Relaxed point defects in VZrGe (P4/nmm)

Each is one defect in a periodic cell, named by the atoms that it adds and removes. Nearby atoms may have rearranged, and its site needn't be the most stable one. Unless it was free, the lattice is the bulk crystal's, which may come from another functional.

One Zr vacancy (Ge32V32Zr31), relaxed in r2SCAN:
95
Lattice="7.4554 7.4554 0 7.4554 -7.4554 0 0 0 -14.6688" pbc="T T T"
V 4.664 -4.662 -14.659
V 2.794 -2.791 -14.659
V 6.526 -2.801 -14.659
V 10.249 -2.801 -14.659
V 4.655 -0.93 -14.659
V 8.387 -0.936 -14.663
V 12.12 -0.93 -14.659
V 6.52 0.932 -14.663
V 10.255 0.932 -14.663
V 4.655 2.794 -14.659
V 8.387 2.8 -14.663
V 6.526 4.664 -14.659
Ge 0.932 0.932 -12.856
Ge 4.66 -2.796 -12.843
Ge 8.387 -2.804 -12.831
Ge 4.652 0.932 -12.831
Ge 8.387 0.932 -12.845
Ge 12.123 0.932 -12.831
Ge 4.66 4.66 -12.843
Ge 8.387 4.668 -12.831
Zr 6.521 -4.658 -12.027
Zr 2.798 -0.934 -12.027
Zr 6.524 -0.931 -12.021
Zr 10.25 -0.931 -12.021
Zr 2.798 2.798 -12.027
Zr 6.524 2.795 -12.021
Zr 10.25 2.795 -12.021
Zr 6.521 6.522 -12.027
Zr 4.66 -2.796 -9.958
Zr 8.387 -2.788 -9.972
Zr 4.668 0.932 -9.972
Zr 8.387 0.932 -9.974
Zr 12.107 0.932 -9.972
Zr 4.66 4.66 -9.958
Zr 8.387 4.652 -9.972
Ge 6.572 -4.709 -9.18
Ge 2.747 -0.882 -9.18
Ge 6.523 -0.933 -9.156
Ge 10.252 -0.933 -9.156
Ge 2.747 2.746 -9.18
Ge 6.523 2.797 -9.156
Ge 10.252 2.797 -9.156
Ge 6.572 6.573 -9.18
V 4.669 -4.65 -7.343
V 8.387 -4.655 -7.339
V 2.805 -2.786 -7.343
V 6.514 -2.806 -7.343
V 10.26 -2.806 -7.343
V 4.651 -0.941 -7.343
V 8.387 -0.934 -7.338
V 12.124 -0.941 -7.343
V 2.802 0.932 -7.339
V 6.522 0.932 -7.338
V 10.252 0.932 -7.338
V 13.973 0.932 -7.339
V 4.651 2.805 -7.343
V 8.387 2.798 -7.338
V 6.514 4.67 -7.343
V 8.387 6.519 -7.339
Ge 4.66 -2.796 -5.511
Ge 8.387 -2.795 -5.515
Ge 0.932 0.932 -5.531
Ge 4.661 0.932 -5.515
Ge 8.387 0.932 -5.514
Ge 12.113 0.932 -5.515
Ge 4.66 4.66 -5.511
Ge 8.387 4.659 -5.515
Zr 6.525 -4.661 -4.7
Zr 2.794 -0.93 -4.7
Zr 6.523 -0.933 -4.691
Zr 10.252 -0.933 -4.691
Zr 2.794 2.794 -4.7
Zr 6.523 2.797 -4.691
Zr 10.252 2.797 -4.691
Zr 6.525 6.525 -4.7
Zr 0.932 0.932 -2.655
Zr 4.66 -2.796 -2.649
Zr 8.387 -2.795 -2.645
Zr 4.661 0.932 -2.645
Zr 8.387 0.932 -2.645
Zr 12.114 0.932 -2.645
Zr 4.66 4.66 -2.649
Zr 8.387 4.659 -2.645
Ge 6.524 -4.66 -1.825
Ge 2.795 -0.932 -1.825
Ge 6.521 -0.935 -1.815
Ge 10.254 -0.935 -1.815
Ge 2.795 2.796 -1.825
Ge 6.521 2.799 -1.815
Ge 10.254 2.799 -1.815
Ge 6.524 6.524 -1.825
V 6.522 -6.523 -0.007
V 8.387 -4.658 -0.007
V 0.932 -0.933 -0.007
V 2.797 0.932 -0.007

One V vacancy (Ge32V31Zr32, net moment 1.6 μB), relaxed in r2SCAN:
95
Lattice="7.4554 7.4554 0 7.4554 -7.4554 0 0 0 -14.6688" pbc="T T T"
Ge 0.935 0.932 -12.881
Ge 4.657 0.932 -12.881
Ge 4.665 -2.798 -12.849
Ge 8.382 -2.793 -12.849
Ge 8.397 0.932 -12.84
Ge 12.106 0.932 -12.84
Ge 4.665 4.662 -12.849
Ge 8.382 4.657 -12.849
Zr 6.524 -4.669 -12.022
Zr 2.796 -0.932 -12.045
Zr 6.523 -0.923 -12.022
Zr 10.251 -0.936 -12.021
Zr 13.98 -0.923 -12.022
Zr 2.796 2.795 -12.045
Zr 6.523 2.787 -12.022
Zr 10.251 2.8 -12.021
Zr 8.385 -6.523 -9.993
Zr 4.659 -2.795 -9.984
Zr 8.388 -2.796 -9.984
Zr 4.662 0.932 -9.993
Zr 8.389 0.932 -9.976
Zr 12.113 0.932 -9.976
Zr 4.659 4.659 -9.984
Zr 8.388 4.66 -9.984
Ge 6.525 -4.66 -9.156
Ge 2.796 -0.93 -9.166
Ge 6.522 -0.931 -9.156
Ge 10.251 -0.933 -9.153
Ge 2.796 2.794 -9.166
Ge 6.522 2.795 -9.156
Ge 10.251 2.797 -9.153
Ge 6.525 6.524 -9.156
V 6.525 -6.523 -7.332
V 4.661 -4.658 -7.334
V 8.391 -4.663 -7.334
V 2.796 -2.794 -7.337
V 6.523 -2.796 -7.334
V 10.251 -2.797 -7.337
V 0.936 -0.928 -7.334
V 4.656 -0.928 -7.334
V 8.386 -0.934 -7.334
V 12.117 -0.934 -7.334
V 2.796 0.932 -7.334
V 6.522 0.932 -7.332
V 10.251 0.932 -7.334
V 4.656 2.792 -7.334
V 8.386 2.798 -7.334
V 6.523 4.66 -7.334
Ge 4.659 -2.794 -5.513
Ge 8.388 -2.798 -5.513
Ge 0.934 0.932 -5.503
Ge 4.658 0.932 -5.503
Ge 8.387 0.932 -5.516
Ge 12.116 0.932 -5.516
Ge 4.659 4.658 -5.513
Ge 8.388 4.661 -5.513
Zr 6.524 -4.66 -4.685
Zr 10.251 -4.657 -4.675
Zr 2.796 -0.935 -4.675
Zr 6.523 -0.931 -4.685
Zr 10.251 -0.93 -4.693
Zr 6.523 2.795 -4.685
Zr 10.251 2.794 -4.693
Zr 6.524 6.524 -4.685
Zr 4.651 -2.795 -2.647
Zr 8.396 -2.797 -2.647
Zr 12.106 -2.797 -2.647
Zr 0.932 0.932 -2.624
Zr 4.659 0.932 -2.624
Zr 8.383 0.932 -2.648
Zr 12.119 0.932 -2.648
Zr 8.396 4.66 -2.647
Ge 6.521 -4.654 -1.82
Ge 2.796 -0.929 -1.788
Ge 6.526 -0.937 -1.82
Ge 10.251 -0.923 -1.829
Ge 2.796 2.793 -1.788
Ge 6.526 2.801 -1.82
Ge 10.251 2.786 -1.829
Ge 6.521 6.518 -1.82
V 8.394 -4.667 0
V 6.523 -2.796 0
V 10.251 -2.772 0
V 0.939 -0.925 0
V 4.653 -0.925 0
V 8.392 -0.927 0
V 12.11 -0.927 0
V 6.547 0.932 0
V 10.251 0.932 0
V 13.955 0.932 0
V 4.653 2.789 0
V 8.392 2.791 0
V 12.11 2.791 0
V 10.251 4.636 0
V 6.523 4.66 0

One Ge vacancy (Ge31V32Zr32), relaxed in r2SCAN:
95
Lattice="7.4554 7.4554 0 7.4554 -7.4554 0 0 0 -14.6688" pbc="T T T"
V 6.534 -6.523 -14.644
V 8.387 -4.671 -14.643
V 0.932 -0.921 -14.643
V 2.786 0.932 -14.644
Ge 4.66 -2.796 -12.835
Ge 8.387 -2.801 -12.839
Ge 4.656 0.932 -12.839
Ge 8.387 0.932 -12.849
Ge 12.119 0.932 -12.839
Ge 4.66 4.66 -12.835
Ge 8.387 4.665 -12.839
Zr 6.539 -4.676 -12.044
Zr 2.78 -0.916 -12.044
Zr 6.524 -0.932 -12.022
Zr 10.25 -0.932 -12.022
Zr 2.78 2.78 -12.044
Zr 6.524 2.795 -12.022
Zr 10.25 2.795 -12.022
Zr 6.539 6.54 -12.044
Zr 4.66 -2.796 -9.981
Zr 8.387 -2.805 -9.99
Zr 0.932 0.932 -9.968
Zr 4.65 0.932 -9.99
Zr 8.387 0.932 -9.983
Zr 12.124 0.932 -9.99
Zr 4.66 4.66 -9.981
Zr 8.387 4.669 -9.99
Ge 6.523 -4.659 -9.159
Ge 2.797 -0.933 -9.159
Ge 6.523 -0.932 -9.157
Ge 10.251 -0.932 -9.157
Ge 2.797 2.797 -9.159
Ge 6.523 2.796 -9.157
Ge 10.251 2.796 -9.157
Ge 6.523 6.523 -9.159
V 6.527 -6.523 -7.338
V 4.663 -4.66 -7.338
V 8.387 -4.663 -7.338
V 2.795 -2.793 -7.338
V 6.524 -2.799 -7.338
V 10.25 -2.799 -7.338
V 0.932 -0.929 -7.338
V 4.657 -0.931 -7.338
V 8.387 -0.933 -7.336
V 12.118 -0.931 -7.338
V 2.792 0.932 -7.338
V 6.523 0.932 -7.336
V 10.252 0.932 -7.336
V 4.657 2.795 -7.338
V 8.387 2.797 -7.336
V 6.524 4.663 -7.338
Ge 4.66 -2.796 -5.517
Ge 8.387 -2.796 -5.516
Ge 0.932 0.932 -5.509
Ge 4.659 0.932 -5.516
Ge 8.387 0.932 -5.514
Ge 12.116 0.932 -5.516
Ge 4.66 4.66 -5.517
Ge 8.387 4.66 -5.516
Zr 6.524 -4.66 -4.687
Zr 2.796 -0.932 -4.687
Zr 6.524 -0.932 -4.69
Zr 10.251 -0.932 -4.69
Zr 2.796 2.796 -4.687
Zr 6.524 2.796 -4.69
Zr 10.251 2.796 -4.69
Zr 6.524 6.524 -4.687
Zr 4.66 -2.796 -2.646
Zr 8.387 -2.793 -2.648
Zr 0.932 0.932 -2.636
Zr 4.662 0.932 -2.648
Zr 8.387 0.932 -2.646
Zr 12.113 0.932 -2.648
Zr 4.66 4.66 -2.646
Zr 8.387 4.657 -2.648
Ge 6.526 -4.662 -1.823
Ge 2.794 -0.93 -1.823
Ge 6.522 -0.933 -1.822
Ge 10.253 -0.933 -1.822
Ge 2.794 2.794 -1.823
Ge 6.522 2.797 -1.822
Ge 10.253 2.797 -1.822
Ge 6.526 6.526 -1.823
V 4.663 -4.663 0.001
V 2.793 -2.792 0.001
V 6.527 -2.799 0.001
V 10.248 -2.799 0.001
V 4.657 -0.929 0.001
V 8.387 -0.931 -0.002
V 12.118 -0.929 0.001
V 6.524 0.932 -0.002
V 10.25 0.932 -0.002
V 4.657 2.793 0.001
V 8.387 2.795 -0.002
V 6.527 4.663 0.001
